Relaxed structures: Pnma TiSi(110) on R-3m KBiS2(10-14)

3 cells of TiSi(110) on 3 of KBiS2(10-14), with [1-11] along [20-2-1]; the film is strained by +1.0% and −4.1% in the plane and +0.8% along its normal. The learned potential PET-MAD placed the film on the substrate, for up to three pairs of terminations. DFT then relaxed up to 6 Å on each side of the interface, with the rest of the substrate held and the rest of the film rigid, and the same atoms of each slab alone.

The interface (21 Bi, 21 K, 42 S, 48 Si and 48 Ti atoms), relaxed in r2SCAN+rVV10:
180
Lattice="0 8.7516 0 -12.3236 0 0 0 0 46.08" pbc="T T F"
K -12.32 5.927 6.647
K -8.212 5.927 6.647
K -4.104 5.927 6.647
S -10.271 8.368 6.749
S -6.163 8.368 6.749
S -2.055 8.368 6.749
Bi -8.219 1.424 6.942
Bi -4.111 1.424 6.942
Bi -0.003 1.424 6.942
S -10.269 3.549 6.996
S -6.161 3.549 6.996
S -2.053 3.549 6.996
S -12.321 1.493 9.549
S -8.214 1.493 9.549
S -4.106 1.493 9.549
Bi -10.268 3.572 9.67
Bi -6.16 3.572 9.67
Bi -2.052 3.572 9.67
K -10.266 7.834 9.802
K -6.158 7.834 9.802
K -2.05 7.834 9.802
S -12.322 5.46 9.891
S -8.214 5.46 9.891
S -4.106 5.46 9.891
S -10.27 3.449 12.65
S -6.162 3.449 12.65
S -2.054 3.449 12.65
K -8.216 1.039 12.793
K -4.108 1.039 12.793
K 0 1.039 12.793
Bi -8.216 5.415 12.793
Bi -4.108 5.415 12.793
Bi 0 5.415 12.793
S -10.27 7.381 12.936
S -6.162 7.381 12.936
S -2.054 7.381 12.936
S -8.216 5.377 15.639
S -4.108 5.377 15.639
S 0 5.377 15.639
K -10.27 2.967 15.782
K -6.162 2.967 15.782
K -2.054 2.967 15.782
Bi -10.27 7.343 15.782
Bi -6.162 7.343 15.782
Bi -2.054 7.343 15.782
S -8.216 0.557 15.925
S -4.108 0.557 15.925
S 0 0.557 15.925
S -10.27 7.305 18.629
S -6.162 7.305 18.629
S -2.054 7.305 18.629
Bi -8.216 0.519 18.772
Bi -4.108 0.519 18.772
Bi 0 0.519 18.772
K -8.216 4.895 18.772
K -4.108 4.895 18.772
K 0 4.895 18.772
S -10.27 2.486 18.915
S -6.162 2.486 18.915
S -2.054 2.486 18.915
S -12.299 0.519 21.523
S -8.172 0.476 21.511
S -4.075 0.523 21.578
Bi -10.325 2.619 21.636
Bi -6.29 2.61 21.617
Bi -2.138 2.566 21.575
S -12.286 4.4 21.683
S -8.211 4.447 21.769
S -4.093 4.375 21.796
K -10.342 6.823 21.779
K -6.062 6.814 21.784
K -2.05 6.893 22.032
K -8.419 8.342 24.382
K -0.363 0.836 24.641
K -4.393 1.196 24.788
Bi -0.57 4.821 24.842
S -11.296 6.892 24.893
S -7.128 2.337 25.228
S -10.963 3.183 25.282
Bi -4.832 5.451 25.28
S -2.598 7.656 25.504
Bi -8.987 5.343 26.242
S -2.344 2.312 26.792
Si -6.12 3.463 26.826
S -6.501 8.057 26.848
Si -1.866 6.056 26.936
Si -10.063 0.348 27.054
Ti -11.723 7.052 27.283
Ti -7.748 1.332 27.405
Ti -3.736 4.208 27.471
Ti -10.486 2.854 27.73
Ti -2.198 8.584 27.807
Ti -6.332 5.806 27.964
Si -12.1 0.729 28.129
Si -8.085 3.668 28.237
Si -3.886 6.629 28.258
Si -3.782 1.704 28.475
Si -11.955 4.736 28.475
Si -7.97 7.635 28.505
Ti -1.187 2.731 28.951
Ti -9.457 5.642 29.019
Ti -5.317 8.529 28.989
Ti -5.812 2.824 29.349
Ti -1.725 5.704 29.507
Ti -9.948 8.656 29.563
Si -7.41 0.836 29.881
Si -3.304 3.693 29.871
Si -11.555 6.648 29.853
Si -11.271 1.927 30.103
Si -7.146 4.807 30.145
Si -3.023 7.74 30.147
Ti -8.873 2.753 30.539
Ti -4.732 5.673 30.532
Ti -0.628 8.604 30.53
Ti -3.248 1.319 31.029
Ti -11.486 4.255 31.045
Ti -7.346 7.158 31.021
Si -0.864 2.19 31.457
Si -9.088 5.098 31.47
Si -4.966 8.015 31.475
Si -4.716 3.246 31.707
Si -0.594 6.177 31.746
Si -8.794 0.33 31.754
Ti -2.192 4.2 32.144
Ti -10.412 7.111 32.145
Ti -6.297 1.281 32.152
Ti -10.933 1.338 32.639
Ti -6.825 4.255 32.639
Ti -2.717 7.173 32.639
Si -8.425 2.28 33.053
Si -4.317 5.198 33.053
Si -0.209 8.115 33.053
Si -4.025 0.422 33.331
Si -12.241 3.339 33.331
Si -8.133 6.256 33.331
Ti -1.632 1.277 33.748
Ti -9.848 4.194 33.748
Ti -5.74 7.111 33.748
Ti -4.26 2.762 34.211
Ti -0.152 5.679 34.211
Ti -8.368 8.597 34.211
Si -5.983 0.696 34.624
Si -1.875 3.614 34.624
Si -10.091 6.531 34.624
Si -9.814 1.745 34.902
Si -5.706 4.662 34.902
Si -1.598 7.58 34.902
Ti -7.295 2.692 35.351
Ti -3.187 5.609 35.351
Ti -11.403 8.526 35.351
Ti -11.931 2.74 35.832
Ti -7.823 5.657 35.832
Ti -3.716 8.575 35.832
Si -1.236 0.747 36.203
Si -9.452 3.664 36.203
Si -5.344 6.581 36.203
Si -5.042 1.83 36.485
Si -0.934 4.747 36.485
Si -9.149 7.664 36.485
Ti -2.641 2.681 36.884
Ti -10.857 5.598 36.884
Ti -6.749 8.515 36.884
Ti -9.32 1.242 37.336
Ti -5.212 4.16 37.336
Ti -1.104 7.077 37.336
Si -6.904 2.12 37.962
Si -2.796 5.037 37.962
Si -11.012 7.955 37.962
Si -2.439 0.206 38.292
Ti -0.056 1.254 38.345
Si -10.655 3.123 38.292
Ti -8.272 4.171 38.345
Si -6.547 6.04 38.292
Ti -4.164 7.088 38.345
Ti -4.645 1.189 38.859
Ti -0.538 4.106 38.859
Ti -8.753 7.023 38.859
Si -2.309 2.254 39.446
Si -10.524 5.171 39.446
Si -6.417 8.088 39.446

The strained slab of Pnma TiSi(110) alone (48 Si and 48 Ti atoms), relaxed in r2SCAN+rVV10:
96
Lattice="0 8.7516 0 -12.3236 0 0 0 0 25.6" pbc="T T F"
Si -10.183 0.294 6.522
Si -6.076 3.213 6.521
Si -1.968 6.129 6.521
Ti -7.845 1.336 7.108
Ti -3.737 4.252 7.109
Ti -11.953 7.17 7.108
Ti -10.38 2.752 7.602
Ti -6.272 5.67 7.602
Ti -2.164 8.586 7.602
Si -12.157 0.84 7.673
Si -8.05 3.757 7.673
Si -3.941 6.674 7.673
Si -3.64 1.797 8.021
Si -11.857 4.714 8.021
Si -7.749 7.632 8.021
Ti -1.163 2.73 8.625
Ti -9.379 5.647 8.625
Ti -5.271 8.564 8.625
Ti -5.811 2.733 9.074
Ti -1.704 5.65 9.075
Ti -9.919 8.567 9.075
Si -7.4 0.751 9.484
Si -3.292 3.668 9.484
Si -11.508 6.585 9.484
Si -11.248 1.818 9.763
Si -7.14 4.735 9.762
Si -3.033 7.652 9.762
Ti -8.834 2.699 10.129
Ti -4.726 5.616 10.129
Ti -0.618 8.533 10.129
Ti -3.228 1.26 10.63
Ti -11.444 4.177 10.63
Ti -7.336 7.094 10.629
Si -0.846 2.122 11.08
Si -9.062 5.039 11.08
Si -4.954 7.957 11.08
Si -8.786 0.277 11.34
Si -4.678 3.194 11.339
Si -0.57 6.112 11.34
Ti -6.27 1.227 11.747
Ti -2.162 4.144 11.747
Ti -10.378 7.061 11.747
Ti -10.906 1.278 12.248
Ti -6.798 4.195 12.248
Ti -2.691 7.112 12.248
Si -8.399 2.22 12.662
Si -4.291 5.137 12.662
Si -0.183 8.054 12.662
Si -3.999 0.362 12.941
Si -12.215 3.279 12.941
Si -8.107 6.196 12.941
Ti -1.606 1.217 13.358
Ti -9.822 4.134 13.358
Ti -5.714 7.051 13.358
Ti -4.233 2.702 13.82
Ti -0.126 5.619 13.82
Ti -8.341 8.536 13.82
Si -5.957 0.636 14.233
Si -1.849 3.553 14.233
Si -10.065 6.47 14.233
Si -9.788 1.685 14.511
Si -5.68 4.602 14.511
Si -1.572 7.519 14.511
Ti -7.269 2.631 14.96
Ti -3.161 5.549 14.96
Ti -11.377 8.466 14.96
Ti -11.905 2.68 15.441
Ti -7.797 5.597 15.441
Ti -3.689 8.514 15.441
Si -1.21 0.687 15.812
Si -9.425 3.604 15.812
Si -5.318 6.521 15.812
Si -5.015 1.77 16.094
Si -0.907 4.687 16.094
Si -9.123 7.604 16.094
Ti -2.614 2.62 16.493
Ti -10.83 5.537 16.493
Ti -6.722 8.455 16.493
Ti -9.293 1.182 16.945
Ti -5.186 4.099 16.945
Ti -1.078 7.016 16.945
Si -6.878 2.06 17.571
Si -2.77 4.977 17.571
Si -10.986 7.894 17.571
Si -2.413 0.145 17.901
Si -10.628 3.062 17.901
Si -6.52 5.98 17.901
Ti -0.03 1.194 17.954
Ti -8.245 4.111 17.954
Ti -4.138 7.028 17.954
Ti -4.619 1.129 18.468
Ti -0.511 4.046 18.468
Ti -8.727 6.963 18.468
Si -2.282 2.194 19.055
Si -10.498 5.111 19.055
Si -6.39 8.028 19.055

The interface (21 Bi, 21 K, 42 S, 48 Si and 48 Ti atoms), relaxed in r2SCAN+rVV10:
180
Lattice="0 8.7516 0 -12.3236 0 0 0 0 46.08" pbc="T T F"
K -12.32 5.927 6.826
K -8.212 5.927 6.826
K -4.104 5.927 6.826
S -10.271 8.368 6.929
S -6.163 8.368 6.929
S -2.055 8.368 6.929
Bi -8.219 1.424 7.121
Bi -4.111 1.424 7.121
Bi -0.003 1.424 7.121
S -10.269 3.549 7.175
S -6.161 3.549 7.175
S -2.053 3.549 7.175
S -12.321 1.493 9.728
S -8.214 1.493 9.728
S -4.106 1.493 9.728
Bi -10.268 3.572 9.849
Bi -6.16 3.572 9.849
Bi -2.052 3.572 9.849
K -10.266 7.834 9.981
K -6.158 7.834 9.981
K -2.05 7.834 9.981
S -12.322 5.46 10.07
S -8.214 5.46 10.07
S -4.106 5.46 10.07
S -10.27 3.449 12.829
S -6.162 3.449 12.829
S -2.054 3.449 12.829
K -8.216 1.039 12.972
K -4.108 1.039 12.972
K 0 1.039 12.972
Bi -8.216 5.415 12.972
Bi -4.108 5.415 12.972
Bi 0 5.415 12.972
S -10.27 7.381 13.115
S -6.162 7.381 13.115
S -2.054 7.381 13.115
S -8.216 5.377 15.819
S -4.108 5.377 15.819
S 0 5.377 15.819
K -10.27 2.967 15.962
K -6.162 2.967 15.962
K -2.054 2.967 15.962
Bi -10.27 7.343 15.962
Bi -6.162 7.343 15.962
Bi -2.054 7.343 15.962
S -8.216 0.557 16.105
S -4.108 0.557 16.105
S 0 0.557 16.105
S -10.27 7.305 18.808
S -6.162 7.305 18.808
S -2.054 7.305 18.808
Bi -8.216 0.519 18.951
Bi -4.108 0.519 18.951
Bi 0 0.519 18.951
K -8.216 4.895 18.951
K -4.108 4.895 18.951
K 0 4.895 18.951
S -10.27 2.486 19.094
S -6.162 2.486 19.094
S -2.054 2.486 19.094
S -8.149 0.439 21.744
S -0.013 0.48 21.715
S -4.118 0.494 21.779
Bi -6.243 2.532 21.828
Bi -10.278 2.563 21.827
Bi -2.008 2.57 21.862
S -4.112 4.404 21.914
K -6.12 6.78 21.865
K -2.046 6.8 21.89
S -12.251 4.382 21.99
S -8.247 4.401 21.965
K -10.275 6.838 22.035
K -0.501 0.217 24.727
S -2.136 2.808 24.799
K -4.208 0.506 24.949
S -10.158 1.489 24.918
Bi -4.181 4.446 24.892
S -2.513 6.727 24.947
K -7.666 8.569 24.894
S -6.3 2.726 25.027
Bi -9.523 3.853 25.769
Bi -0.473 4.527 26.203
S -6.417 6.044 26.334
S -10.251 7.294 26.581
Ti -10.255 0.914 27.252
Ti -6.311 3.644 27.302
Ti -2.235 6.607 27.251
Si -3.773 4.434 27.739
Si -12.165 7.482 27.652
Si -7.809 1.509 27.792
Si -11.815 2.691 27.986
Si -7.799 5.63 27.993
Si -3.578 8.578 27.994
Ti -1.094 0.751 28.526
Ti -9.236 3.598 28.538
Ti -5.173 6.579 28.468
Ti -9.839 6.684 28.935
Ti -1.557 3.752 28.989
Ti -5.687 0.777 29.063
Si -3.253 1.839 29.13
Si -7.352 7.652 29.209
Si -11.396 4.688 29.281
Si -7.024 2.791 29.63
Si -2.921 5.741 29.597
Si -11.157 8.689 29.569
Ti -4.66 3.697 30.032
Ti -0.501 6.602 30.035
Ti -8.776 0.779 30.092
Ti -11.337 2.258 30.538
Ti -7.208 5.16 30.511
Ti -3.101 8.09 30.534
Si -4.841 6.043 30.943
Si -0.732 0.197 30.956
Si -8.942 3.121 30.976
Si -4.512 1.272 31.219
Si -0.431 4.193 31.219
Si -8.635 7.099 31.192
Ti -2.051 2.216 31.595
Ti -10.26 5.138 31.63
Ti -6.158 8.052 31.614
Ti -6.676 2.24 32.116
Ti -2.574 5.167 32.099
Ti -10.782 8.088 32.08
Si -8.284 0.276 32.531
Si -4.178 3.203 32.518
Si -0.07 6.125 32.524
Si -12.111 1.339 32.819
Si -7.993 4.26 32.822
Si -3.894 7.178 32.813
Ti -9.728 2.216 33.225
Ti -5.62 5.134 33.225
Ti -1.513 8.051 33.225
Ti -4.127 0.773 33.71
Ti -0.019 3.691 33.71
Ti -8.235 6.608 33.71
Si -1.735 1.627 34.127
Si -9.951 4.545 34.127
Si -5.843 7.462 34.127
Si -5.569 2.689 34.388
Si -1.461 5.606 34.388
Si -9.676 8.523 34.388
Ti -7.168 0.725 34.778
Ti -3.06 3.642 34.778
Ti -11.275 6.559 34.778
Ti -11.79 0.752 35.32
Ti -7.683 3.669 35.32
Ti -3.575 6.586 35.32
Si -9.321 1.687 35.708
Si -5.213 4.604 35.708
Si -1.105 7.522 35.708
Si -0.755 2.759 35.952
Si -8.971 5.676 35.952
Si -4.863 8.593 35.952
Ti -2.494 0.691 36.416
Ti -10.71 3.608 36.416
Ti -6.602 6.526 36.416
Ti -5.093 2.179 36.845
Ti -0.986 5.097 36.845
Ti -9.201 8.014 36.845
Si -6.806 0.155 37.227
Si -2.698 3.072 37.227
Si -10.914 5.989 37.227
Si -10.58 1.121 37.803
Si -6.472 4.039 37.803
Si -2.364 6.956 37.803
Ti -8.152 2.13 37.895
Ti -4.044 5.047 37.895
Ti -12.26 7.964 37.895
Ti -0.48 2.178 38.381
Ti -8.696 5.095 38.381
Ti -4.588 8.012 38.381
Si -2.057 0.183 39.029
Si -10.273 3.1 39.029
Si -6.165 6.018 39.029
Si -6.056 1.231 39.222
Si -1.948 4.148 39.222
Si -10.164 7.065 39.222
Ti -3.596 2.11 39.298
Ti -11.812 5.027 39.298
Ti -7.704 7.945 39.298

The strained slab of Pnma TiSi(110) alone (48 Si and 48 Ti atoms), relaxed in r2SCAN+rVV10:
96
Lattice="0 8.7516 0 -12.3236 0 0 0 0 25.6" pbc="T T F"
Ti -10.216 0.791 6.939
Ti -6.108 3.708 6.939
Ti -2 6.625 6.939
Si -7.739 1.653 7.014
Si -3.631 4.57 7.014
Si -11.847 7.487 7.014
Si -11.78 2.691 7.217
Si -7.672 5.608 7.217
Si -3.564 8.526 7.217
Ti -1.007 0.701 7.845
Ti -9.223 3.618 7.845
Ti -5.115 6.535 7.845
Ti -5.674 0.75 8.348
Ti -1.566 3.667 8.348
Ti -9.782 6.584 8.348
Si -3.232 1.75 8.448
Si -11.448 4.667 8.449
Si -7.34 7.585 8.448
Si -7.02 2.735 9.013
Si -2.912 5.652 9.013
Si -11.128 8.569 9.013
Ti -8.737 0.717 9.37
Ti -4.63 3.634 9.37
Ti -0.521 6.551 9.37
Ti -11.315 2.19 9.841
Ti -7.207 5.107 9.841
Ti -3.099 8.025 9.841
Si -0.732 0.145 10.299
Si -8.948 3.062 10.299
Si -4.84 5.98 10.299
Si -4.497 1.212 10.538
Si -0.389 4.129 10.539
Si -8.605 7.046 10.538
Ti -2.032 2.163 10.932
Ti -10.248 5.08 10.932
Ti -6.14 7.997 10.932
Ti -6.658 2.176 11.46
Ti -2.55 5.094 11.46
Ti -10.766 8.011 11.46
Si -8.268 0.219 11.851
Si -4.161 3.136 11.851
Si -0.053 6.053 11.851
Si -12.09 1.283 12.147
Si -7.982 4.2 12.147
Si -3.874 7.117 12.147
Ti -9.707 2.149 12.56
Ti -5.599 5.066 12.56
Ti -1.491 7.983 12.56
Ti -4.106 0.706 13.045
Ti -12.322 3.623 13.045
Ti -8.214 6.541 13.045
Si -1.714 1.56 13.462
Si -9.929 4.477 13.462
Si -5.821 7.394 13.462
Si -5.547 2.621 13.723
Si -1.439 5.538 13.723
Si -9.655 8.456 13.723
Ti -7.146 0.657 14.113
Ti -3.038 3.575 14.113
Ti -11.254 6.492 14.113
Ti -11.769 0.685 14.654
Ti -7.661 3.602 14.654
Ti -3.553 6.519 14.654
Si -9.3 1.62 15.043
Si -5.192 4.537 15.043
Si -1.084 7.454 15.043
Si -0.734 2.692 15.287
Si -8.949 5.609 15.287
Si -4.841 8.526 15.287
Ti -2.473 0.624 15.751
Ti -10.689 3.541 15.751
Ti -6.581 6.458 15.751
Ti -5.072 2.112 16.18
Ti -0.964 5.029 16.18
Ti -9.18 7.947 16.18
Si -6.785 0.088 16.562
Si -2.677 3.005 16.562
Si -10.892 5.922 16.562
Si -10.559 1.054 17.138
Si -6.451 3.971 17.138
Si -2.343 6.889 17.138
Ti -8.131 2.062 17.23
Ti -4.023 4.98 17.23
Ti -12.239 7.897 17.23
Ti -0.459 2.111 17.715
Ti -8.674 5.028 17.715
Ti -4.566 7.945 17.715
Si -2.036 0.116 18.364
Si -10.251 3.033 18.364
Si -6.144 5.95 18.364
Si -6.035 1.163 18.556
Ti -3.575 2.043 18.633
Si -1.927 4.081 18.556
Ti -11.791 4.96 18.633
Si -10.142 6.998 18.556
Ti -7.683 7.877 18.633
